Relaxed structures: amorphous Hf62Zr31La7 oxide

A learned potential made each cell by melting and quenching, and DFT then relaxed it at 0 K.

A cell of the glass, with its volume free (Hf21La2O67Zr11), relaxed in r2SCAN+rVV10:
101
Lattice="10.7481 0 0 0 10.7481 0 0 0 10.7481" pbc="T T T"
Hf 9.053 3.924 0.024
Zr 5.416 9.628 0.113
O 0.323 4.817 0.339
O 3.126 4.014 0.43
O 7.662 5.46 0.452
O 6.587 0.568 0.607
O 5.407 3.156 0.676
Zr 3.762 1.936 0.892
O 3.996 8.367 1.037
O 8.7 2.04 1.13
O 1.921 7.113 1.131
O 9.707 7.512 1.324
O 8.903 10.048 1.371
La 0.35 1.497 1.556
O 0.661 9.887 1.816
Hf 0.376 6.051 1.936
O 3.644 10.671 1.937
O 9.428 4.496 2.021
La 3.974 5.832 2.051
Hf 7.97 6.218 2.317
O 6.061 6.819 2.312
Zr 7.523 0.823 2.403
Hf 2.491 8.938 2.356
O 2.625 2.105 2.587
O 6.082 10.016 2.678
Hf 9.71 9.076 3.009
O 5.773 1.727 3.233
O 1.712 5.187 3.2
O 0.78 7.865 3.281
O 8.029 8.04 3.466
O 0.274 2.829 3.59
O 4.251 4.137 3.62
O 7.343 4.758 3.583
O 9.709 6.14 3.629
Hf 6.024 8.282 3.647
O 3.777 7.953 3.651
O 8.935 0.048 3.816
Hf 4.292 0.349 3.811
Hf 9.436 3.991 4.016
Hf 2.278 3.417 4.061
O 2.356 10.167 4.182
O 8.136 2.42 4.301
Zr 5.978 3.464 4.319
Zr 0.327 6.844 5.029
O 3.735 1.816 5.058
O 5.648 6.849 5.052
O 5.082 9.711 5.092
O 10.491 8.958 5.321
O 10.672 4.795 5.452
Hf 8.646 0.948 5.729
O 2.18 6.74 5.729
Hf 3.894 7.969 5.856
Zr 1.248 10.313 5.911
O 10.662 1.106 5.969
O 2.596 3.792 6.011
O 5.489 3.839 6.248
O 7.937 9.757 6.158
O 6.771 1.479 6.433
O 7.859 4.872 6.449
Zr 6.235 6.306 6.894
O 10.232 6.916 6.912
O 2.688 9.245 6.903
Zr 3.903 2.414 7.068
O 9.177 2.82 7.125
O 5.504 8.327 7.122
O 4.164 6.304 7.22
Hf 6.099 10.214 7.16
Hf 9.765 4.886 7.307
Hf 2.399 5.361 7.267
Hf 9.372 8.775 7.317
O 4.367 0.444 7.457
Hf 7.096 3.219 7.577
O 1.946 1.26 7.698
O 7.762 7.404 7.682
O 0.268 9.959 7.756
O 0.77 4.099 7.91
O 8.813 0.488 7.956
Hf 10.605 1.43 8.136
O 5.392 2.667 8.516
O 3.286 3.899 8.531
O 6.46 5.222 8.701
Zr 2.867 10.432 8.813
O 1.917 6.127 9.081
O 6.666 10.333 9.064
O 9.177 5.271 9.182
O 4.17 8.89 9.252
O 9.368 8.267 9.361
O 7.801 2.736 9.502
Hf 7.811 6.856 9.653
O 10.452 2.737 9.771
Zr 1.549 3.831 9.85
Zr 4.952 4.254 9.855
Hf 8.066 0.798 9.985
O 1.642 9.159 10.047
O 10.14 0.289 10.075
Hf 3.017 7.472 10.094
O 4.097 0.505 10.186
O 4.468 6.133 10.441
O 1.942 1.858 10.611
O 6.776 8.168 10.674
Hf 10.469 9.191 10.744

A cell of the glass, with its volume free (Hf21La2O65Zr10), relaxed in r2SCAN+rVV10:
98
Lattice="10.556 0 0 0 10.556 0 0 0 10.556" pbc="T T T"
O 4.827 3.051 0.008
O 2.2 3.732 0.04
Zr 5.633 6.504 0.08
Zr 3.263 9.852 0.128
O 6.162 8.544 0.197
Hf 8.262 8.659 0.496
O 9.897 7.452 0.69
Hf 10.305 0.664 0.887
O 4.747 0.864 1.076
Hf 2.529 5.804 1.094
O 1.206 9.734 1.121
Zr 7.751 3.599 1.193
Hf 3.254 2.43 1.293
O 9.668 2.681 1.268
O 6.456 5.143 1.342
O 8.568 10.46 1.612
O 0.676 4.792 1.681
O 4.433 6.801 1.727
O 1.328 1.853 1.945
O 3.532 9.385 2.141
O 3.557 4.298 2.176
O 8.044 7.967 2.31
O 1.705 7.088 2.541
O 6.199 9.768 2.54
O 6.419 2.935 2.881
La 9.861 6.479 2.883
Hf 5.539 1 3.034
Zr 0.3 3.283 3.106
O 8.821 4.229 3.09
Zr 5.034 8.242 3.144
Zr 1.729 9.071 3.104
O 3.691 1.831 3.171
Hf 5.204 4.809 3.406
Hf 8.21 9.61 3.524
O 10.355 9.891 3.464
O 6.17 6.591 3.693
O 9.613 1.863 3.947
O 7.271 0.857 4.184
O 0.774 4.915 4.507
O 3.836 5.706 4.484
O 3.407 8.314 4.454
O 2.114 0.004 4.57
Hf 7.952 2.918 4.564
O 8.786 7.807 4.622
O 6.508 8.838 4.752
O 4.832 0.406 4.949
O 1.362 2.479 4.926
O 0.71 7.83 4.917
Hf 3.308 1.854 5.136
O 4.595 3.335 5.144
Hf 0.192 0.594 5.168
O 6.739 4.723 5.17
Zr 2.163 6.421 5.17
Zr 7.209 6.954 5.468
O 8.879 10.17 5.704
O 9.193 3.569 5.963
Hf 3.207 9.487 6.145
Hf 6.648 10.477 6.103
O 6.946 2.137 6.292
Hf 9.837 8.337 6.408
Zr 0.565 3.843 6.493
O 8.884 6.312 6.547
O 0.785 9.797 6.7
Hf 5.762 3.842 6.791
O 2.983 0.817 6.897
O 1.693 5.506 6.945
O 2.772 7.728 6.93
O 5.072 9.354 6.893
O 10.535 1.658 6.981
O 7.51 8.432 7.03
O 4.189 4.857 7.62
O 2.003 2.993 7.849
O 7.237 4.565 8.033
La 8.541 2.233 8.127
O 5.045 2.391 8.104
O 6.961 0.249 8.25
Hf 1.458 0.959 8.268
O 10.195 7.571 8.296
O 10.127 4.227 8.378
Zr 2.99 6.461 8.449
Hf 8.78 5.831 8.507
Hf 6.159 8.758 8.575
O 4.979 7.178 8.664
Hf 3.576 3.51 9.035
O 1.798 9.735 9.124
O 4.732 10.061 9.343
O 7.595 7.148 9.537
Hf 5.611 1.312 9.747
O 0.093 1.814 9.703
O 1.272 5.979 9.845
O 2.887 1.354 9.928
Hf 0.649 8.193 9.943
O 9.703 9.772 10.004
O 3.92 5.42 10.086
O 7.38 2.121 10.347
O 2.754 7.798 10.325
Hf 0.191 3.889 10.353
O 8.859 4.781 10.48

A cell of the glass, with its volume free (Hf21La2O67Zr11), relaxed in r2SCAN+rVV10:
101
Lattice="10.8041 0 0 0 10.8041 0 0 0 10.8041" pbc="T T T"
Zr 3.69 2.745 0.132
Hf 6.502 0.972 0.234
O 2.06 4.178 0.185
O 7.149 7.544 0.153
O 9.111 9.249 0.228
O 3.988 7.855 0.384
O 5.89 9.813 0.436
Hf 8.584 6.089 0.54
O 8.331 1.676 0.821
O 10.131 4.715 0.773
O 2.81 10.052 1.066
Zr 1.352 0.831 1.226
O 4.527 4.776 1.198
O 0.713 8.389 1.294
O 10.189 0.251 1.742
Hf 6.49 3.94 1.667
Zr 6.058 8.177 1.784
O 3.054 1.956 1.914
O 2.324 6.191 1.856
Hf 2.631 8.203 1.927
Hf 0.895 4.595 1.978
O 5.98 1.771 2.08
O 7.101 5.946 2.186
O 9.501 6.934 2.244
Hf 9.754 9.003 2.181
O 0.472 2.557 2.398
O 7.724 8.94 2.61
O 8.275 3.712 2.704
Zr 9.287 1.947 2.881
O 4.601 7.277 3.062
O 5.142 9.75 3.054
O 2.436 4.075 3.228
Hf 3.952 5.314 3.209
O 1.546 0.419 3.449
O 5.45 4.023 3.419
O 7.885 0.568 3.584
O 10.603 4.855 3.72
Hf 8.699 5.665 3.693
Zr 5.801 0.806 3.816
Hf 2.463 2.183 3.898
O 2.491 8.427 3.91
O 10.092 9.597 4.106
O 4.327 1.984 4.577
Zr 8.017 9.572 4.66
O 8.157 7.547 4.757
Zr 4.477 8.671 4.823
O 7.186 4.964 4.943
Hf 1.485 9.876 4.934
O 9.563 2.448 4.959
O 3.906 4.931 5.313
O 6.08 10.046 5.376
O 3.42 10.37 5.406
Hf 5.647 3.754 5.48
O 6.724 1.979 5.561
O 1.735 3.124 5.564
Hf 10.699 4.082 5.701
O 9.41 5.656 5.8
O 5.736 7.38 5.83
O 0.568 8.31 6.031
O 8.597 10.576 6.335
Zr 7.605 6.387 6.361
O 0.961 0.18 6.579
O 3.423 8.052 6.679
Zr 8.52 1.898 6.844
O 4.518 2.888 7.04
O 1.073 5.317 6.994
Hf 2.908 4.089 7.108
Hf 10.251 9.703 7.145
La 4.809 0.592 7.167
O 6.071 5.139 7.226
O 9.787 3.39 7.383
Hf 1.744 7.238 7.426
Hf 5.038 7.158 7.752
O 3.33 5.95 8
O 7.179 7.44 8.041
O 7.2 2.71 8.141
O 1.749 2.825 8.202
O 9.986 0.729 8.286
O 0.966 8.857 8.373
O 3.005 10.55 8.45
O 9.244 8.882 8.622
Hf 1.293 0.931 8.663
O 5.286 9.017 8.744
Hf 6.082 4.185 9.082
O 4.014 3.971 9.31
La 0.075 4.241 9.389
O 7.619 0.13 9.52
Hf 7.361 8.866 9.495
O 5.29 6.123 9.556
O 1.637 6.795 9.638
O 4.866 0.923 9.823
O 9.704 6.589 9.786
Zr 0.05 8.267 10.036
Hf 3.951 9.954 10.149
O 2.464 1.319 10.345
O 0.062 2.035 10.339
O 0.589 10.405 10.279
Hf 9.507 0.515 10.38
Zr 3.413 5.855 10.382
O 7.446 4.658 10.57
O 5.82 2.911 10.759

A cell of the glass, with its volume free (Hf21La4O68Zr10), relaxed in r2SCAN+rVV10:
103
Lattice="11.0724 0 0 0 11.0724 0 0 0 11.0724" pbc="T T T"
O 6.476 8.209 0.09
O 0.809 6.986 0.19
O 9.313 7.865 0.219
O 5.514 5.539 0.254
Zr 7.344 1.185 0.418
O 4.705 10.327 0.505
O 3.293 7.068 0.659
O 1.486 10.305 0.703
La 9.403 5.712 0.809
O 7.952 10.294 0.903
Hf 10.806 0.566 1.006
La 3.432 1.351 1.047
Hf 10.942 8.701 1.206
Hf 3.188 9.106 1.304
O 9.135 1.55 1.402
O 6.802 3.142 1.409
O 0.666 4.593 1.471
O 0.925 2.104 1.788
Hf 6.246 9.675 1.763
Hf 1.786 6.313 1.942
Hf 5.454 6.307 2.045
O 6.187 0.759 2.082
O 7.483 6.124 2.343
O 1.692 8.278 2.42
O 4.882 8.257 2.374
O 10.376 10.248 2.402
O 10.517 7.156 2.504
O 3.597 5.555 2.638
O 3.238 10.779 2.73
O 3.837 2.534 3.098
Hf 5.983 2.466 3.337
Zr 0.463 3.56 3.424
O 5.76 4.716 3.441
O 9.854 4.736 3.521
O 6.971 9.749 3.639
La 8.692 0.468 3.765
O 1.284 5.6 3.796
O 7.778 2.855 4.035
Hf 7.852 4.935 4.025
Hf 3.759 4.398 4.288
Zr 3.484 0.718 4.387
Hf 10.683 6.655 4.426
O 5.46 0.747 4.495
O 10.599 2.186 4.517
O 2.009 3.472 4.909
O 8.758 6.651 4.893
O 5.103 3.203 5.239
O 3.814 9.958 5.372
O 1.763 0.602 5.508
Zr 6.036 9.881 5.465
O 9.984 10.849 5.45
O 5.83 7.677 5.563
O 0.198 8.364 5.716
O 7.338 5.01 6.005
O 3.815 5.455 6.046
O 7.932 8.965 6.057
O 0.247 5.515 6.163
O 7.203 0.235 6.253
Hf 11.01 1.349 6.344
Zr 1.993 9.776 6.34
Hf 7.613 7.075 6.63
O 2.455 7.756 6.721
Hf 1.874 4.301 6.869
Hf 9.648 9.501 6.866
Hf 5.619 4.16 6.956
Hf 4.42 7.377 6.98
O 3.455 3.182 7.346
O 9.322 1.711 7.42
O 0.553 2.988 7.444
Hf 0.542 7.102 7.403
O 9.617 7.399 7.445
O 7.013 2.928 7.548
O 5.232 9.19 7.632
O 0.358 10.683 7.588
O 6.001 6.152 7.66
Zr 7.407 0.956 8.046
O 2.814 10.227 8.019
O 5.132 0.94 8.2
La 9.176 3.842 8.185
O 1.706 5.73 8.442
O 8.816 10.32 8.455
O 7.521 7.891 8.751
O 0.903 8.393 8.934
O 5.138 4.081 9.021
Hf 3.96 2.38 9.082
O 4.22 7.079 9.059
Zr 4.641 10.333 9.247
Hf 1.33 10.461 9.55
Hf 6.173 6.771 9.726
O 3.034 0.67 9.846
O 6.764 10.868 9.803
O 7.891 2.404 9.925
O 7.686 5.289 9.881
Hf 2.361 7.195 9.891
O 10.393 4.29 10.108
Zr 8.297 9.252 10.142
O 2.95 9.123 10.241
O 0.478 1.344 10.29
O 2.687 3.317 10.46
Zr 6.413 3.814 10.605
O 5.257 2.046 10.727
O 10.392 10.079 10.671
Zr 0.795 3.268 10.915

A cell of the glass, with its volume free (Hf21La2O67Zr11), relaxed in r2SCAN+rVV10:
101
Lattice="10.8808 0 0 0 10.8808 0 0 0 10.8808" pbc="T T T"
O 4.296 5.657 0.074
Hf 1.973 10.162 0.179
La 6.364 7.887 0.495
Hf 10.724 1.913 0.573
O 4.166 10.338 0.608
Zr 8.553 4.373 0.683
O 0.073 9.398 0.708
O 10.619 4.022 0.824
O 2.364 8.325 0.962
O 8.804 7.994 1.19
O 1.825 5.665 1.283
O 7.643 5.907 1.509
O 4.406 2.246 1.553
Hf 0.562 7.601 1.668
O 6.918 9.918 1.693
Hf 5.656 0.559 1.773
O 1.332 2.47 1.78
O 9.71 0.86 1.972
O 5.289 4.55 2.029
Hf 3.787 5.846 2.086
Hf 8.91 9.81 2.147
O 2.025 10.795 2.121
O 4.637 7.723 2.193
O 8.385 3.369 2.387
O 10.485 5.988 2.645
Hf 3.298 9.165 2.706
Zr 2.908 1.75 2.764
Zr 0.812 4.315 2.772
O 6.781 1.655 3.026
O 2.886 3.996 3.025
Hf 8.574 6.776 3.132
O 10.183 8.463 3.191
O 4.24 0.147 3.267
Zr 6.472 3.673 3.384
O 1.791 7.82 3.359
O 7.506 8.313 3.669
Hf 8.904 1.764 3.778
O 10.56 2.992 3.834
O 8.405 10.687 4.005
O 7.399 5.372 4.161
O 3.906 6.073 4.194
O 2.39 1.702 4.799
O 4.956 3.243 4.757
O 1.27 4.629 4.826
O 3.518 9.158 4.785
Hf 0.303 7.656 4.878
O 7.804 2.985 5.079
O 9.613 6.394 5.073
Zr 3.283 4.344 5.177
Zr 7.055 9.656 5.183
O 10.202 1.134 5.425
O 5.548 0.114 5.643
Zr 3.443 0.132 5.707
Hf 0.637 2.764 5.698
Zr 3.995 7.398 5.744
O 10.419 9.126 5.811
Zr 8.461 4.902 5.868
O 5.881 8.103 5.995
O 1.848 7.45 6.209
O 10.162 3.937 6.662
O 4.048 5.512 6.698
O 1.781 10.204 6.728
La 5.932 2.315 6.767
O 2.41 3.378 6.867
O 7.905 9.457 6.967
Hf 10.557 10.713 6.967
O 7.447 6.114 7.104
O 0.597 1.69 7.538
O 3.736 1.003 7.551
O 7.786 3.53 7.649
O 3.929 7.881 7.789
Hf 6.704 8.111 7.915
Hf 1.948 8.503 7.984
O 9.111 0.949 8.092
O 6.289 0.799 8.332
Hf 9.683 2.937 8.385
Hf 2.263 2.39 8.639
O 0.06 9.162 8.629
O 5.25 4.107 8.669
Zr 3.925 5.86 8.744
Hf 7.144 5.064 8.85
O 1.932 6.594 9.01
O 5.799 6.631 9.16
O 8.134 7.515 9.291
O 2.889 9.84 9.263
Hf 4.676 0.1 9.429
O 0.519 3.418 9.378
O 6.02 9.363 9.387
O 9.08 4.747 9.503
Hf 7.797 0.663 9.653
O 2.826 4.187 9.673
O 3.788 1.891 9.92
Hf 9.693 8.428 10.087
O 1.093 0.973 10.248
Hf 1.05 5.193 10.286
O 8.973 2.229 10.358
O 6.781 3.984 10.638
O 8.694 10.116 10.615
O 10.778 6.812 10.707
O 6.187 1.16 10.79
Zr 4.792 3.569 10.801

A cell of the glass, with its volume free (Hf21La2O65Zr10), relaxed in r2SCAN+rVV10:
98
Lattice="10.8473 0 0 0 10.8473 0 0 0 10.8473" pbc="T T T"
O 1.051 6.805 0.004
O 0.445 3.178 0.054
Hf 5.448 4.471 0.229
O 10.294 8.973 0.365
Zr 0.694 1.133 0.554
O 2.697 1.678 0.629
Hf 9.058 3.365 0.683
O 5.244 6.367 0.843
La 5.821 8.646 0.772
Hf 1.445 4.897 0.927
O 7.24 4.252 1.106
O 5.204 2.589 1.311
O 3.514 4.545 1.258
O 4.498 10.758 1.428
O 7.561 10.172 1.563
O 10.194 4.657 1.74
Zr 0.567 8.052 1.693
O 7.941 1.894 1.845
O 1.522 9.905 1.885
O 10.47 1.083 2.23
Hf 3.323 2.616 2.314
O 1.935 6.498 2.254
O 4.108 8.256 2.362
O 1.639 3.572 2.61
Hf 3.921 6.216 2.669
Zr 6.502 3.009 2.942
Zr 3.371 10.026 2.908
O 10.103 7.066 3.01
Hf 8.394 0.345 3.229
O 5.549 4.869 3.163
O 2.408 1.072 3.314
O 9.924 9.653 3.32
O 7.07 7.507 3.599
Zr 9.839 5.059 3.72
Hf 0.608 0.163 3.791
O 7.944 4.218 3.832
O 4.594 2.469 4.037
O 6.943 1.495 4.283
O 3.097 5.269 4.302
Hf 8.914 8.194 4.276
O 1.735 9.339 4.427
Hf 6.705 5.769 4.539
O 4.857 7.07 4.487
O 7.567 9.782 4.483
O 4.702 10.374 4.517
O 9.728 1.116 4.606
La 2.008 3.193 5.121
O 10.842 4.219 5.085
O 8.75 6.204 5.135
Hf 5.835 8.793 5.143
Hf 5.355 1.258 5.646
O 1.158 0.944 5.66
O 10.207 8.19 5.846
Hf 3.664 6.17 5.995
O 5.633 5.305 6.261
O 7.272 7.938 6.438
Hf 1.231 8.861 6.352
Zr 10.046 1.305 6.567
O 2.059 7.09 6.662
O 3.69 1.83 6.78
O 2.94 4.383 6.767
O 4.745 7.93 6.818
O 8.445 0.241 6.928
O 5.816 10.336 6.872
O 6.164 2.701 7.064
Zr 9.502 6.66 7.13
O 2.867 9.836 7.06
O 0.19 10.454 7.417
O 9.356 2.999 7.486
O 7.902 5.564 7.671
Hf 2.055 0.704 7.795
O 0.958 2.388 7.769
Zr 4.466 3.719 7.846
Hf 7.589 9.577 7.824
Hf 6.073 6.571 7.925
O 0.14 5.638 7.976
O 4.079 5.914 8.248
O 9.045 8.186 8.329
Zr 7.658 3.518 8.383
O 0.805 8.192 8.408
Hf 4.405 9.403 8.367
Zr 0.165 3.856 8.883
Hf 2.081 6.712 8.962
O 6.198 8.305 8.993
O 3.59 0.338 9.085
O 6.095 4.819 9.144
Hf 10.458 9.463 9.331
O 3.398 8.188 9.521
O 8.551 10.279 9.46
O 1.009 0.124 9.688
O 4.33 3.051 9.712
O 9.132 4.23 9.748
O 1.9 4.772 9.692
O 7.089 2.33 9.964
O 5.941 10.649 10.03
Hf 4.532 1.2 10.616
O 9.573 1.498 10.659
Hf 7.764 0.601 10.839
